Relaxed surfaces of Bi3TaO7 (C2221)

Miller indices refer to the conventional cell with roughly a = 8.0 Å, b = 11.0 Å, c = 7.7 Å. A slab's termination, or an adsorbate's site, needn't be the most stable one. Unless it was free, the lattice is the bulk crystal's, which may come from another functional.

A (011) slab with CO added as an adsorbate (18 Bi, 1 C, 43 O and 6 Ta atoms), relaxed in r2SCAN with the first 37 atoms held:
68
Lattice="7.8743 0 0 0 13.3183 0 0 0 23.6083" pbc="T T F"
O 7.858 0.644 6.363
O 6.212 3.04 6.518
O 1.274 3.375 6.639
Bi 2.2 5.482 6.685
O 5.643 10.116 6.767
O 3.204 7.671 6.96
O 2.862 10.513 7.037
O 3.855 0.256 7.146
Ta 7.784 2.267 7.283
Bi 5.977 12.483 7.313
O 0.43 6.412 7.415
Bi 1.884 12.58 7.435
Bi 4.297 2.315 7.544
Bi 7.555 9.142 7.504
Ta 4.075 9.195 7.483
Bi 6.378 5.614 7.713
O 5.818 7.882 7.978
O 7.742 11.335 8.167
O 3.383 4.885 8.281
O 6.163 1.256 8.416
O 1.135 1.209 8.676
O 7.392 3.821 8.766
O 3.939 9.482 9.39
O 5.161 11.986 9.366
O 2.3 12.046 9.616
O 0.01 8.935 9.665
O 3.913 2.149 9.788
O 6.491 5.92 9.877
O 1.424 5.699 10.364
Bi 1.941 7.797 10.508
Bi 5.738 7.927 10.519
Bi 5.738 1.045 10.589
Bi 1.941 1.175 10.6
Bi 3.332 4.486 10.554
Ta 7.763 4.486 10.554
Bi 0.361 11.145 10.554
Ta 3.942 11.145 10.554
O 1.425 3.269 10.76
O 6.489 3.048 11.237
O 3.907 6.833 11.319
O 7.84 0.064 11.461
O 2.301 10.253 11.484
O 5.184 10.269 11.711
O 3.951 12.762 11.739
O 7.397 5.157 12.34
O 1.149 7.796 12.44
O 6.179 7.676 12.687
O 3.354 4.213 12.818
O 7.774 10.928 12.918
O 5.768 1.138 13.254
Bi 6.335 3.406 13.402
Bi 4.3 6.677 13.557
Ta 4.004 13.179 13.629
Bi 7.535 13.161 13.597
O 2.979 1.401 13.713
Bi 1.827 9.677 13.674
O 0.358 2.612 13.751
Ta 7.777 6.707 13.838
Bi 5.947 9.854 13.751
O 3.845 8.735 13.932
O 2.824 11.88 14.17
O 5.651 12.105 14.159
Bi 2.175 3.517 14.382
O 1.281 5.597 14.457
O 6.236 5.938 14.634
O 0.059 8.322 14.759
C 4.194 0.158 16.023
O 4.232 0.121 17.147

A (011) slab with CO added as an adsorbate (18 Bi, 1 C, 43 O and 6 Ta atoms), relaxed in r2SCAN with the first 37 atoms held:
68
Lattice="7.8743 0 0 0 13.3183 0 0 0 23.6083" pbc="T T F"
O 7.858 0.644 6.363
O 6.212 3.04 6.518
O 1.274 3.375 6.639
Bi 2.2 5.482 6.685
O 5.643 10.116 6.767
O 3.204 7.671 6.96
O 2.862 10.513 7.037
O 3.855 0.256 7.146
Ta 7.784 2.267 7.283
Bi 5.977 12.483 7.313
O 0.43 6.412 7.415
Bi 1.884 12.58 7.435
Bi 4.297 2.315 7.544
Bi 7.555 9.142 7.504
Ta 4.075 9.195 7.483
Bi 6.378 5.614 7.713
O 5.818 7.882 7.978
O 7.742 11.335 8.167
O 3.383 4.885 8.281
O 6.163 1.256 8.416
O 1.135 1.209 8.676
O 7.392 3.821 8.766
O 3.939 9.482 9.39
O 5.161 11.986 9.366
O 2.3 12.046 9.616
O 0.01 8.935 9.665
O 3.913 2.149 9.788
O 6.491 5.92 9.877
O 1.424 5.699 10.364
Bi 1.941 7.797 10.508
Bi 5.738 7.927 10.519
Bi 5.738 1.045 10.589
Bi 1.941 1.175 10.6
Bi 3.332 4.486 10.554
Ta 7.763 4.486 10.554
Bi 0.361 11.145 10.554
Ta 3.942 11.145 10.554
O 1.431 3.275 10.739
O 6.471 3.057 11.214
O 7.864 0.048 11.422
O 3.967 6.776 11.481
O 2.305 10.213 11.499
O 5.19 10.356 11.714
O 3.915 12.815 11.72
O 7.379 5.149 12.314
O 6.69 8.078 12.414
O 1.418 7.582 12.556
O 3.269 4.156 12.87
O 7.827 11.013 12.95
O 5.78 1.13 13.103
Bi 6.34 3.37 13.364
O 0.377 2.521 13.628
Ta 4.092 13.119 13.617
Bi 7.554 13.169 13.6
Bi 3.846 6.599 13.654
Ta 7.723 6.782 13.734
Bi 1.976 9.777 13.675
Bi 6.059 9.753 13.723
O 3.944 8.746 13.806
O 3.173 1.3 14.145
O 2.906 11.759 14.079
O 5.907 6.223 14.226
O 5.664 12.23 14.331
Bi 2.077 3.469 14.437
O 0.97 5.484 14.544
O 7.841 8.279 14.804
C 6.81 4.433 16.564
O 6.902 5.173 17.407

A (011) slab with CO added as an adsorbate (18 Bi, 1 C, 43 O and 6 Ta atoms), relaxed in r2SCAN with the first 37 atoms held:
68
Lattice="7.8743 0 0 0 13.3183 0 0 0 23.6083" pbc="T T F"
O 7.858 0.644 6.363
O 6.212 3.04 6.518
O 1.274 3.375 6.639
Bi 2.2 5.482 6.685
O 5.643 10.116 6.767
O 3.204 7.671 6.96
O 2.862 10.513 7.037
O 3.855 0.256 7.146
Ta 7.784 2.267 7.283
Bi 5.977 12.483 7.313
O 0.43 6.412 7.415
Bi 1.884 12.58 7.435
Bi 4.297 2.315 7.544
Bi 7.555 9.142 7.504
Ta 4.075 9.195 7.483
Bi 6.378 5.614 7.713
O 5.818 7.882 7.978
O 7.742 11.335 8.167
O 3.383 4.885 8.281
O 6.163 1.256 8.416
O 1.135 1.209 8.676
O 7.392 3.821 8.766
O 3.939 9.482 9.39
O 5.161 11.986 9.366
O 2.3 12.046 9.616
O 0.01 8.935 9.665
O 3.913 2.149 9.788
O 6.491 5.92 9.877
O 1.424 5.699 10.364
Bi 1.941 7.797 10.508
Bi 5.738 7.927 10.519
Bi 5.738 1.045 10.589
Bi 1.941 1.175 10.6
Bi 3.332 4.486 10.554
Ta 7.763 4.486 10.554
Bi 0.361 11.145 10.554
Ta 3.942 11.145 10.554
O 1.466 3.288 10.777
O 6.541 3.029 11.164
O 3.898 6.823 11.33
O 2.249 10.227 11.413
O 0.027 0.193 11.555
O 5.11 10.194 11.739
O 3.954 12.703 11.779
O 7.457 5.331 12.272
O 1.193 7.784 12.458
O 6.144 7.679 12.761
O 7.717 10.632 12.833
O 3.407 3.62 13.016
O 5.478 1.174 13.062
Bi 5.824 3.339 13.569
Bi 4.303 6.655 13.559
Ta 4.012 0.021 13.657
O 2.129 0.228 13.689
Bi 7.861 0.289 13.653
Bi 1.599 9.552 13.661
O 0.127 2.422 13.813
Ta 7.742 6.574 13.803
Bi 5.827 9.804 13.755
O 3.81 8.597 14.001
O 4.668 11.817 14.347
O 1.339 5.494 14.405
Bi 1.97 3.481 14.547
O 6.277 5.898 14.711
O 0.139 8.256 14.697
O 4.119 1.233 15.304
C 4.672 2.423 15.482
O 4.218 3.224 16.289

A (011) slab with CO added as an adsorbate (18 Bi, 1 C, 43 O and 6 Ta atoms), relaxed in r2SCAN with the first 37 atoms held:
68
Lattice="7.8743 0 0 0 13.3183 0 0 0 23.6083" pbc="T T F"
O 7.858 0.644 6.363
O 6.212 3.04 6.518
O 1.274 3.375 6.639
Bi 2.2 5.482 6.685
O 5.643 10.116 6.767
O 3.204 7.671 6.96
O 2.862 10.513 7.037
O 3.855 0.256 7.146
Ta 7.784 2.267 7.283
Bi 5.977 12.483 7.313
O 0.43 6.412 7.415
Bi 1.884 12.58 7.435
Bi 4.297 2.315 7.544
Bi 7.555 9.142 7.504
Ta 4.075 9.195 7.483
Bi 6.378 5.614 7.713
O 5.818 7.882 7.978
O 7.742 11.335 8.167
O 3.383 4.885 8.281
O 6.163 1.256 8.416
O 1.135 1.209 8.676
O 7.392 3.821 8.766
O 3.939 9.482 9.39
O 5.161 11.986 9.366
O 2.3 12.046 9.616
O 0.01 8.935 9.665
O 3.913 2.149 9.788
O 6.491 5.92 9.877
O 1.424 5.699 10.364
Bi 1.941 7.797 10.508
Bi 5.738 7.927 10.519
Bi 5.738 1.045 10.589
Bi 1.941 1.175 10.6
Bi 3.332 4.486 10.554
Ta 7.763 4.486 10.554
Bi 0.361 11.145 10.554
Ta 3.942 11.145 10.554
O 1.414 3.278 10.726
O 6.371 3.164 11.234
O 3.888 6.834 11.294
O 2.265 10.228 11.446
O 0.017 13.314 11.444
O 3.994 12.777 11.715
O 5.112 10.222 11.756
O 7.497 5.187 12.388
O 1.154 7.807 12.415
O 3.634 3.191 12.708
O 6.212 7.661 12.668
O 7.821 10.647 12.984
O 5.744 0.966 13.129
Bi 5.849 3.675 13.289
O 0.794 1.985 13.382
Bi 7.644 0.124 13.572
Bi 4.547 6.482 13.589
Bi 1.78 9.723 13.602
Ta 4.09 12.967 13.695
Ta 0.088 6.645 13.827
Bi 6.117 9.672 13.811
O 2.542 11.912 13.842
Bi 2.377 2.901 14.365
O 5.393 11.897 14.432
O 1.519 5.763 14.48
O 0.054 8.459 14.645
O 3.445 1.092 14.726
O 6.441 6.007 14.763
O 3.619 5.181 16.492
C 3.013 6.135 16.78
O 2.45 7.09 17.111

A (011) slab (18 Bi, 42 O and 6 Ta atoms), relaxed in HSE06+D4 with the first 37 atoms held:
66
Lattice="7.8743 0 0 0 13.3183 0 0 0 23.6083" pbc="T T F"
O 7.858 0.644 6.363
O 6.212 3.04 6.518
O 1.274 3.375 6.639
Bi 2.2 5.482 6.685
O 5.643 10.116 6.767
O 3.204 7.671 6.96
O 2.862 10.513 7.037
O 3.855 0.256 7.146
Ta 7.784 2.267 7.283
Bi 5.977 12.483 7.313
O 0.43 6.412 7.415
Bi 1.884 12.58 7.435
Bi 4.297 2.315 7.544
Bi 7.555 9.142 7.504
Ta 4.075 9.195 7.483
Bi 6.378 5.614 7.713
O 5.818 7.882 7.978
O 7.742 11.335 8.167
O 3.383 4.885 8.281
O 6.163 1.256 8.416
O 1.135 1.209 8.676
O 7.392 3.821 8.766
O 3.939 9.482 9.39
O 5.161 11.986 9.366
O 2.3 12.046 9.616
O 0.01 8.935 9.665
O 3.913 2.149 9.788
O 6.491 5.92 9.877
O 1.424 5.699 10.364
Bi 1.941 7.797 10.508
Bi 5.738 7.927 10.519
Bi 5.738 1.045 10.589
Bi 1.941 1.175 10.6
Bi 3.332 4.486 10.554
Ta 7.763 4.486 10.554
Bi 0.361 11.145 10.554
Ta 3.942 11.145 10.554
O 1.428 3.273 10.736
O 6.498 3.042 11.218
O 3.921 6.838 11.305
O 0.012 0.029 11.417
O 2.302 10.249 11.485
O 5.164 10.31 11.731
O 3.941 12.809 11.699
O 7.383 5.14 12.327
O 1.137 7.763 12.414
O 6.173 7.72 12.668
O 3.365 4.108 12.798
O 7.733 10.964 12.908
O 5.826 1.076 13.097
Bi 6.382 3.365 13.359
Bi 4.315 6.679 13.531
Bi 1.92 9.717 13.642
Ta 4.087 13.091 13.599
Bi 7.551 13.145 13.562
O 0.42 2.592 13.67
Ta 7.784 6.723 13.799
Bi 5.991 9.833 13.751
O 3.858 8.725 13.909
O 2.89 11.758 14.039
O 3.217 1.282 14.109
O 5.663 12.168 14.305
Bi 2.176 3.535 14.377
O 1.271 5.598 14.426
O 6.211 5.942 14.548
O 7.861 8.321 14.725

A (011) slab with CO added as an adsorbate (18 Bi, 1 C, 43 O and 6 Ta atoms), relaxed in HSE06+D4 with the first 37 atoms held:
68
Lattice="7.8743 0 0 0 13.3183 0 0 0 23.6083" pbc="T T F"
O 7.858 0.644 6.363
O 6.212 3.04 6.518
O 1.274 3.375 6.639
Bi 2.2 5.482 6.685
O 5.643 10.116 6.767
O 3.204 7.671 6.96
O 2.862 10.513 7.037
O 3.855 0.256 7.146
Ta 7.784 2.267 7.283
Bi 5.977 12.483 7.313
O 0.43 6.412 7.415
Bi 1.884 12.58 7.435
Bi 4.297 2.315 7.544
Bi 7.555 9.142 7.504
Ta 4.075 9.195 7.483
Bi 6.378 5.614 7.713
O 5.818 7.882 7.978
O 7.742 11.335 8.167
O 3.383 4.885 8.281
O 6.163 1.256 8.416
O 1.135 1.209 8.676
O 7.392 3.821 8.766
O 3.939 9.482 9.39
O 5.161 11.986 9.366
O 2.3 12.046 9.616
O 0.01 8.935 9.665
O 3.913 2.149 9.788
O 6.491 5.92 9.877
O 1.424 5.699 10.364
Bi 1.941 7.797 10.508
Bi 5.738 7.927 10.519
Bi 5.738 1.045 10.589
Bi 1.941 1.175 10.6
Bi 3.332 4.486 10.554
Ta 7.763 4.486 10.554
Bi 0.361 11.145 10.554
Ta 3.942 11.145 10.554
O 1.436 3.275 10.728
O 6.48 3.047 11.198
O 7.863 0.037 11.396
O 3.975 6.791 11.471
O 2.309 10.218 11.493
O 5.19 10.357 11.705
O 3.92 12.813 11.704
O 7.372 5.136 12.302
O 6.692 8.089 12.395
O 1.404 7.589 12.528
O 3.248 4.17 12.84
O 7.815 11.022 12.92
O 5.79 1.118 13.066
Bi 6.341 3.366 13.327
O 0.367 2.552 13.607
Bi 3.869 6.616 13.621
Bi 2.016 9.787 13.643
Ta 4.109 13.116 13.595
Bi 7.55 13.161 13.559
Ta 7.727 6.797 13.702
Bi 6.073 9.766 13.68
O 3.947 8.752 13.775
O 2.937 11.738 14.048
O 3.194 1.278 14.119
O 5.905 6.238 14.172
O 5.685 12.236 14.308
Bi 2.05 3.519 14.394
O 0.973 5.489 14.502
O 7.839 8.263 14.785
C 6.71 4.392 16.489
O 6.756 5.104 17.354

A (011) slab with CO added as an adsorbate (18 Bi, 1 C, 43 O and 6 Ta atoms), relaxed in HSE06+D4 with the first 37 atoms held:
68
Lattice="7.8743 0 0 0 13.3183 0 0 0 23.6083" pbc="T T F"
O 7.858 0.644 6.363
O 6.212 3.04 6.518
O 1.274 3.375 6.639
Bi 2.2 5.482 6.685
O 5.643 10.116 6.767
O 3.204 7.671 6.96
O 2.862 10.513 7.037
O 3.855 0.256 7.146
Ta 7.784 2.267 7.283
Bi 5.977 12.483 7.313
O 0.43 6.412 7.415
Bi 1.884 12.58 7.435
Bi 4.297 2.315 7.544
Bi 7.555 9.142 7.504
Ta 4.075 9.195 7.483
Bi 6.378 5.614 7.713
O 5.818 7.882 7.978
O 7.742 11.335 8.167
O 3.383 4.885 8.281
O 6.163 1.256 8.416
O 1.135 1.209 8.676
O 7.392 3.821 8.766
O 3.939 9.482 9.39
O 5.161 11.986 9.366
O 2.3 12.046 9.616
O 0.01 8.935 9.665
O 3.913 2.149 9.788
O 6.491 5.92 9.877
O 1.424 5.699 10.364
Bi 1.941 7.797 10.508
Bi 5.738 7.927 10.519
Bi 5.738 1.045 10.589
Bi 1.941 1.175 10.6
Bi 3.332 4.486 10.554
Ta 7.763 4.486 10.554
Bi 0.361 11.145 10.554
Ta 3.942 11.145 10.554
O 1.47 3.288 10.77
O 6.545 3.022 11.149
O 3.902 6.837 11.323
O 2.246 10.234 11.398
O 0.034 0.205 11.544
O 5.113 10.194 11.725
O 3.958 12.701 11.769
O 7.455 5.322 12.261
O 1.188 7.791 12.436
O 6.153 7.676 12.734
O 7.722 10.61 12.803
O 5.461 1.188 13.025
O 3.4 3.669 12.963
Bi 5.846 3.336 13.519
Bi 4.321 6.668 13.528
Ta 4.015 0.027 13.632
Bi 0.01 0.315 13.623
Bi 1.575 9.549 13.623
O 2.137 0.248 13.652
Bi 5.804 9.808 13.722
O 0.11 2.43 13.789
Ta 7.74 6.585 13.777
O 3.839 8.599 13.963
O 4.668 11.826 14.317
O 1.352 5.516 14.355
Bi 1.979 3.521 14.477
O 6.293 5.906 14.686
O 0.138 8.261 14.666
O 4.136 1.245 15.264
C 4.671 2.437 15.409
O 4.203 3.252 16.19
